Relaxed structures: amorphous C54H46 at 1.478 g/cm³

A learned potential made each cell by melting and quenching, and DFT then relaxed it at 0 K.

A cell of the glass, at a fixed density (C80H68), relaxed in r2SCAN+rVV10:
148
Lattice="10.4968 0 0 0 10.4968 0 0 0 10.4968" pbc="T T T"
H 9.313 3.436 0.022
C 0.248 6.478 0.024
H 1.205 6.977 0.017
C 9.377 4.513 0.072
C 1.285 4.211 0.157
C 5.735 4.864 0.331
C 8.227 5.231 0.316
C 9.607 7.252 0.297
C 4.533 9.665 0.315
H 6.895 1.05 0.448
H 0.201 9.106 0.352
H 3.447 9.603 0.364
C 8.319 6.654 0.47
C 9.735 8.63 0.517
H 1.376 1.806 0.63
H 4.176 1.891 0.714
H 1.012 3.407 0.822
C 3.551 3.8 0.807
C 7.015 4.573 0.762
H 3.84 6.836 0.833
C 7.801 1.259 0.998
C 7.257 7.446 0.961
C 8.678 9.384 0.964
C 8.858 0.29 1.224
H 6.318 6.966 1.213
C 2.179 1.577 1.316
C 3.421 2.4 1.345
C 4.692 4.496 1.253
C 7.414 8.786 1.261
C 8.116 2.405 1.641
H 2.364 6.4 1.677
C 5.105 9.867 1.664
C 3.348 6.873 1.806
C 9.905 0.853 1.913
C 7.213 3.567 1.875
C 6.382 9.504 2.049
H 6.24 3.126 2.091
H 3.175 7.916 2.079
C 1.953 0.572 2.205
C 9.42 2.194 2.286
H 3.888 2.354 2.339
C 0.577 0.179 2.54
C 4.739 4.955 2.743
H 7.539 4.085 2.779
C 4.412 10.369 2.832
C 4.095 6.172 2.895
C 3.065 0.174 3.087
C 9.852 3.021 3.251
H 8.443 5.975 3.286
H 1.438 3.088 3.394
H 9.223 3.881 3.453
C 6.536 9.811 3.468
H 0.224 5.396 3.675
C 0.381 9.932 3.681
H 2.732 4.474 3.841
H 6.175 3.756 3.939
C 5.228 4.269 3.929
H 9.874 9.604 3.945
H 6.429 7.109 4.025
H 4.377 7.95 4.029
H 7.441 9.636 4.038
C 5.342 10.257 3.958
C 0.58 2.905 4.056
C 3.988 6.933 4.179
H 0.733 1.885 4.421
C 8.281 6.133 4.351
H 2.927 7.058 4.44
C 2.644 10.486 4.405
C 1.433 9.857 4.642
C 3.031 4.201 4.845
C 0.207 5.317 4.771
C 7.159 6.81 4.767
H 9.176 1.057 5.009
H 7.118 2.156 4.974
H 4.493 6.472 5.019
C 4.413 4.133 5.097
H 0.933 6.054 5.131
C 0.649 3.9 5.217
C 4.98 0.173 5.347
C 9.318 5.683 5.333
H 5.247 1.228 5.476
C 3.462 0.077 5.62
C 2.05 3.855 5.739
H 8.913 4.778 5.821
C 7.634 2.085 5.932
H 9.806 7.667 5.94
H 3.181 1.068 6.043
C 8.82 1.467 5.952
H 10.463 3.562 6.001
C 1.519 9.31 5.972
C 7.003 7.163 6.111
H 5.57 10.125 6.084
H 8.013 9.674 6.314
H 6.757 4.639 6.361
C 9.463 6.749 6.428
H 4.96 7.997 6.419
C 4.794 3.819 6.452
H 0.718 8.796 6.478
C 2.702 9.659 6.554
H 0.242 1.086 6.714
C 5.97 7.864 6.79
C 2.432 3.393 6.993
C 6.19 3.98 7.034
C 9.72 1.157 7.134
C 8.134 6.985 7.093
C 7.011 2.653 7.17
H 10.227 6.446 7.157
C 3.786 3.401 7.318
C 8.491 9.459 7.269
H 5.365 1.261 7.594
H 1.698 3.094 7.732
H 7.894 6.121 7.739
H 7.864 2.973 7.756
C 9.377 10.32 7.757
C 6.465 8.4 7.946
C 6.289 1.62 8.048
H 9.872 3.2 7.987
H 2.213 7.533 7.985
C 7.964 8.239 7.97
C 2.945 9.562 8.015
H 4.268 6.39 8.094
H 1.614 0.745 8.207
H 6.937 0.761 8.229
H 4.009 9.381 8.202
C 9.803 2.156 8.303
H 4.07 3.14 8.33
H 3.294 1.174 8.525
C 6.27 4.488 8.48
C 2.128 8.428 8.605
C 2.54 0.399 8.664
H 1.069 8.693 8.66
H 5.936 9.02 8.654
H 9.838 10.127 8.727
H 0.197 1.937 8.902
C 4.199 5.72 8.946
H 2.124 5.864 8.918
H 8.954 2.045 8.982
H 6.035 2.071 9.015
H 7.147 4.077 8.966
H 8.397 8.147 8.961
C 5.441 5.09 9.368
C 2.977 5.422 9.416
H 2.479 8.188 9.609
H 2.363 0.278 9.733
H 4.783 10.481 10.118
C 2.624 4.413 10.382
H 4.901 8.736 10.367
C 0.164 5.097 10.473

A cell of the glass, at a fixed density (C80H68), relaxed in r2SCAN+rVV10:
148
Lattice="10.4968 0 0 0 10.4968 0 0 0 10.4968" pbc="T T T"
H 10.254 4.68 0.039
C 7.468 1.329 0.151
H 2.812 1.386 0.244
H 5.235 8.813 0.221
C 1.752 1.532 0.481
C 7.806 5.147 0.569
C 6.555 5.621 0.748
H 3.933 6.212 0.779
H 9.099 7.289 0.775
H 1.377 0.58 0.878
C 8.288 9.229 0.993
H 10.106 2.549 1.092
H 8.578 5.341 1.302
H 1.458 7.508 1.326
C 7.012 0.89 1.388
C 8.441 7.908 1.376
C 1.621 2.597 1.586
H 5.615 7.36 1.604
H 1.603 5.087 1.66
H 2.47 9.718 1.678
C 0.298 2.988 1.806
C 7.414 10.075 1.777
H 5.771 2.598 1.873
C 6.313 6.571 1.91
C 2.111 7.109 2.1
C 6.11 1.624 2.221
H 3.485 1.93 2.186
H 4.156 9.585 2.176
C 2.813 2.775 2.332
C 2.187 5.743 2.294
H 9.813 0.247 2.513
C 7.616 7.238 2.47
C 3.123 9.417 2.493
H 5.822 6.044 2.737
H 0.382 9.337 2.685
H 9.016 3.314 2.841
C 2.934 7.973 2.842
H 1.001 0.475 2.942
C 10.073 3.576 2.89
H 8.223 6.436 2.914
C 6.985 9.614 2.981
C 0.135 10.32 3.095
C 3.39 3.745 3.206
C 3.092 5.164 3.21
H 2.953 10.087 3.342
C 5.654 1.129 3.441
C 7.412 8.314 3.573
C 6.191 10.366 3.848
C 3.679 7.435 3.869
H 8.446 8.504 3.928
C 10.489 4.268 3.98
H 1.012 4.625 4.018
H 0.095 7.848 3.972
C 4.433 3.32 4.088
C 3.801 6.049 4.086
H 8.734 1.101 4.162
C 4.742 1.879 4.319
H 7.854 4.7 4.415
H 4.312 8.108 4.424
C 10.31 10.308 4.548
H 8.212 3.018 4.587
H 1.628 2.807 4.714
C 6.612 8.324 4.871
C 9.316 0.645 4.962
C 5.057 4.182 4.995
C 0.311 7.942 5.037
H 1.682 9.562 5.042
C 6.105 9.587 5.033
C 8.259 3.966 5.129
C 4.722 5.548 5.054
H 1.151 7.281 5.24
C 9.777 4.367 5.296
C 0.645 9.423 5.415
C 4.244 1.357 5.467
H 4.29 0.29 5.618
H 9.778 5.418 5.608
H 9.943 7.609 5.605
C 1.42 2.71 5.784
H 1.117 1.67 5.922
C 6.457 7.41 6.001
H 5.744 9.917 5.99
C 5.902 3.613 6.083
C 5.371 6.31 6.123
H 8.374 6.498 6.192
H 4.465 8.305 6.21
C 8.909 0.986 6.253
H 7.965 1.522 6.291
C 0.333 3.696 6.325
C 7.257 3.822 6.285
H 1.379 5.628 6.41
C 2.634 3.018 6.605
H 8.609 9.014 6.565
C 3.85 2.153 6.688
C 5.14 7.651 6.745
C 7.691 7.082 6.818
H 2.108 7.892 6.786
H 5.734 5.632 6.877
C 0.82 9.602 6.894
H 10.284 3.116 7.07
C 1.169 4.778 7.076
C 5.122 2.927 7.199
C 2.481 4.09 7.405
C 8.37 8.313 7.364
C 9.466 0.733 7.512
H 3.625 1.415 7.478
C 1.854 8.691 7.485
H 5.79 2.174 7.639
C 7.795 3.894 7.588
H 8.867 3.978 7.583
H 7.409 6.426 7.643
H 2.792 9.256 7.589
C 0.32 0.152 7.726
H 0.628 5.193 7.934
H 9.298 8.05 7.877
H 4.644 9.942 7.91
H 7.723 8.83 8.076
H 7.736 1.629 8.218
C 5.153 7.934 8.187
C 4.815 3.944 8.28
C 3.495 4.46 8.393
C 8.584 1.039 8.548
C 4.875 9.159 8.639
C 1.138 0.612 8.748
H 2.119 0.147 8.812
C 7.256 4.167 8.833
H 0.767 7.295 8.763
C 1.532 8.074 8.848
H 10.057 3.814 8.929
H 5.425 7.148 8.885
C 5.855 4.389 9.14
H 1.402 2.669 9.182
H 2.437 7.625 9.258
C 3.212 5.243 9.516
H 1.173 8.821 9.56
C 0.988 1.77 9.667
H 2.191 5.565 9.688
H 9.524 9.234 9.709
H 10.43 1.979 9.841
C 9.593 4.323 9.754
C 8.394 0.562 9.879
C 8.251 4.493 9.877
C 4.785 9.562 10.062
H 5.275 0.025 10.246
H 7.104 2.266 10.243
C 5.527 5.207 10.285
C 8.872 9.823 10.34
C 4.199 5.59 10.435
H 3.735 9.682 10.358

A cell of the glass, at a fixed density (C79H68), relaxed in r2SCAN+rVV10:
147
Lattice="10.4558 0 0 0 10.4558 0 0 0 10.4558" pbc="T T T"
C 0.86 7.206 0.085
C 0.378 2.347 0.221
C 9.298 4.901 0.228
H 3.59 7.684 0.407
C 2.972 8.595 0.409
H 3.511 4.752 0.484
H 10.319 4.796 0.597
H 1.319 6.349 0.576
C 2.474 1.545 0.84
C 3.38 3.768 0.945
H 8.395 9.959 0.853
C 1.038 1.417 0.978
H 6.844 1.675 1.1
H 6.119 9.35 1.059
C 4.728 3.167 1.348
H 4.668 6.247 1.291
C 5.762 6.306 1.325
C 6.003 1.044 1.376
C 4.8 1.675 1.429
C 3.521 0.978 1.532
H 0.561 0.69 1.629
C 5.879 3.785 1.715
H 2.732 3.896 1.826
H 6.033 7.23 1.843
C 2.893 9.043 1.837
C 6.451 10.124 1.767
C 7.983 10.119 1.849
C 6.335 5.109 2.003
H 6.598 3.074 2.084
H 8.34 0.652 2.16
H 8.641 3.592 2.158
C 3.399 10.226 2.332
H 8.139 8.105 2.55
H 9.658 8.978 2.472
H 0.997 6.686 2.637
H 6.016 9.838 2.732
H 3.39 7.209 2.786
C 8.608 9.072 2.766
C 7.381 5.187 2.887
C 2.693 8.054 2.947
C 8.333 4.017 3.109
C 1.345 7.435 3.355
H 0.572 8.209 3.37
H 7.73 1.934 3.54
H 9.233 4.424 3.583
C 3.775 10.042 3.763
H 0.908 2.601 3.887
C 7.521 6.23 3.883
C 7.759 2.942 3.954
H 10.025 1.481 4.089
H 5.145 4.99 4.083
H 8.502 6.668 4.057
C 3.191 8.829 4.098
H 3.138 2.322 4.187
H 0.771 4.865 4.188
C 8.517 9.429 4.215
H 0.083 9.84 4.399
H 5.11 1.152 4.474
C 0.274 2.111 4.63
H 4.446 6.521 4.621
C 4.58 0.244 4.734
C 1.44 6.794 4.718
H 7.522 9.454 4.657
C 5.231 5.788 4.82
C 6.573 6.447 4.82
H 2.563 3.84 4.875
H 9.989 5.895 4.853
C 9.591 9.831 4.938
C 0.587 5.616 4.973
H 1.554 0.454 5.072
C 3.052 2.894 5.114
H 10.13 2.862 5.144
C 7.292 3.111 5.218
C 3.092 8.38 5.378
H 4.061 3.127 5.462
H 6.961 1.05 5.558
C 1.109 1.292 5.625
H 7.229 4.105 5.639
C 2.296 7.226 5.679
H 5.014 5.373 5.812
C 6.895 2.038 6.004
C 6.851 7.305 6.008
H 6.209 8.186 5.966
C 4.676 10.119 6.016
H 7.893 7.625 6.065
C 2.296 2.088 6.174
H 0.534 3.988 6.345
H 8.464 5.281 6.265
C 3.894 8.993 6.308
C 9.652 10.325 6.284
C 0.767 5.05 6.374
H 3.01 1.333 6.55
C 0.222 0.703 6.724
C 2.662 6.485 6.876
H 6.595 6.78 6.934
H 6.564 9.865 6.914
C 2.138 5.239 6.976
H 8.851 10.05 6.967
C 6.443 2.145 7.322
C 8.862 5.073 7.257
H 10.237 6.76 7.277
C 5.583 10.259 7.267
C 1.937 2.851 7.401
H 8.898 3.986 7.394
C 10.245 5.666 7.392
C 4.163 8.408 7.585
C 2.671 4.104 7.676
H 6.564 3.094 7.844
H 4.607 6.374 7.753
C 3.706 7.004 7.832
C 5.873 1.085 7.953
H 8.171 5.493 7.991
C 0.335 1.16 8.091
C 5.063 9.195 8.202
C 1.139 2.331 8.378
H 0.17 5.477 8.397
C 3.71 3.957 8.527
H 3.615 1.798 8.635
H 4.337 4.778 8.848
H 3.341 6.848 8.855
C 9.887 0.468 9.036
H 5.677 1.102 9.016
H 5.464 9.069 9.196
C 3.802 2.663 9.274
H 7.23 8.866 9.292
C 10.158 9.507 9.284
H 1.736 10.209 9.29
C 1.088 9.371 9.516
H 1.145 4.086 9.63
C 7.957 8.153 9.645
C 8.946 1.258 9.733
H 4.79 2.554 9.705
H 5.601 6.996 9.732
C 9.356 8.415 9.694
H 7.91 0.931 9.806
C 1.333 3.018 9.766
H 7.688 3.679 9.928
H 6.171 5.339 9.887
C 7.672 6.873 10.111
C 1.634 8.328 10.24
C 9.398 2.465 10.317
C 8.696 3.686 10.339
C 6.278 6.352 10.3
C 9.96 7.244 10.262
H 3.496 9.352 10.278
C 2.747 2.75 10.403
C 8.923 6.23 10.451

A cell of the glass, at a fixed density (C80H68), relaxed in r2SCAN+rVV10:
148
Lattice="10.4968 0 0 0 10.4968 0 0 0 10.4968" pbc="T T T"
C 9.822 1.107 0.053
H 7.921 3.854 0.139
C 9.539 9.191 0.255
H 4.925 10.384 0.275
C 0.119 2.163 0.362
C 5.216 6.283 0.384
H 7.426 7.972 0.357
H 1.919 10.382 0.36
H 4.575 4.31 0.496
C 4.656 7.489 0.482
H 2.379 3.709 0.629
C 10.036 10.35 0.742
H 3.217 2.162 0.768
C 1.386 6.191 0.764
C 5.748 9.854 0.773
H 6.147 6.064 0.892
H 2.411 6.334 1.101
C 9.338 8.057 1.149
C 8.051 7.619 1.165
C 2.487 2.817 1.258
C 7.166 1.357 1.399
C 1.13 2.117 1.449
C 5.137 8.584 1.426
H 5.229 2.643 1.571
H 9.995 5.583 1.598
C 6.416 0.294 1.739
H 1.367 1.086 1.708
H 10.493 10.348 1.722
C 0.363 6.206 1.855
H 2.96 8.626 1.884
H 8.305 3.082 2.008
C 10.354 7.64 2.15
H 0.702 8.335 2.18
H 3.773 10.146 2.192
C 7.291 7.247 2.336
C 3.89 9.059 2.269
C 7.751 2.273 2.505
H 10.319 3.547 2.476
C 6.026 7.898 2.453
C 5.327 3.032 2.577
C 2.853 3.223 2.664
H 6.218 0.11 2.79
C 0.496 2.722 2.751
H 0.809 5.796 2.769
H 9.889 7.641 3.136
C 6.546 2.943 3.227
C 4.144 3.439 3.235
H 8.686 5.95 3.32
C 8.78 1.506 3.36
C 10.175 1.666 3.444
C 1.714 3.29 3.446
C 7.778 6.529 3.427
C 5.402 7.92 3.669
C 4.17 8.642 3.677
H 2.378 0.781 3.855
C 8.479 0.249 3.995
C 0.243 0.446 4.072
H 7.503 10.312 4.112
C 1.634 0.066 4.208
C 9.623 10.103 4.409
C 6.598 3.357 4.577
C 4.219 3.862 4.605
C 1.776 3.873 4.718
C 7.202 6.66 4.709
C 6.014 7.422 4.818
C 3.467 8.859 4.829
C 2.09 9.398 4.769
H 10.028 8.001 4.856
H 7.527 3.198 5.113
H 9.042 4.669 5.068
C 3 4.201 5.25
H 1.353 8.725 5.189
H 6.082 1.37 5.271
C 5.479 3.765 5.287
H 0.869 4.024 5.297
C 9.57 8.898 5.283
H 5.959 10.126 5.265
H 8.529 8.666 5.493
H 10.1 1.335 5.734
H 9.983 5.994 5.753
C 6.015 0.502 5.915
C 9.071 5.395 5.885
C 7.852 6.268 5.909
C 5.545 7.964 6.017
C 4.209 8.585 6.08
H 3.02 4.647 6.228
H 3.156 2.081 6.285
H 10.059 9.047 6.255
H 5.074 0.534 6.463
H 1.695 1.212 6.646
C 7.197 0.416 6.825
C 9.695 1.21 6.773
C 8.256 1.45 6.782
C 5.468 3.703 6.808
H 9.169 4.839 6.819
H 4.789 2.857 7.013
H 1.798 9.617 6.989
H 9.984 0.204 7.074
C 2.575 1.662 7.104
C 7.468 6.936 7.061
C 6.425 7.88 7.091
H 5.209 5.829 7.309
C 3.793 8.942 7.331
H 10.233 1.938 7.376
H 3.159 0.858 7.547
C 7.815 2.575 7.543
H 1.931 7.96 7.452
C 6.68 3.324 7.63
H 1.666 3.546 7.715
H 3.785 4.875 7.688
C 4.874 4.853 7.671
C 2.331 8.958 7.689
C 7.278 10.095 7.906
H 8.037 6.762 7.97
C 2.194 2.691 8.155
C 6.29 8.903 8.162
C 4.809 9.299 8.367
H 4.776 10.395 8.474
H 10.429 5.002 8.593
H 10.19 6.735 8.554
H 3.072 3.076 8.686
H 9.513 3.078 8.82
H 1.538 2.246 8.907
C 8.545 2.578 8.888
C 8.318 10.325 8.943
C 6.47 3.771 8.992
C 5.381 4.574 9.055
H 8.588 8.253 9.071
H 6.619 8.448 9.095
C 1.905 9.302 9.077
C 10.378 5.891 9.233
H 2.037 6.161 9.286
H 4.48 8.927 9.329
H 1.07 8.714 9.449
C 8.835 9.213 9.504
H 3.177 0.426 9.626
C 8.605 1.189 9.627
H 6.441 1.286 9.897
C 7.515 3.163 9.892
H 3.594 5.291 9.913
H 9.519 5.801 9.903
C 1.173 6.085 9.947
C 2.371 10.248 9.885
C 4.619 5.089 10.224
C 7.303 1.698 10.436
H 10.455 3.15 10.429
H 3.697 7.666 10.495
H 6.454 9.595 10.489
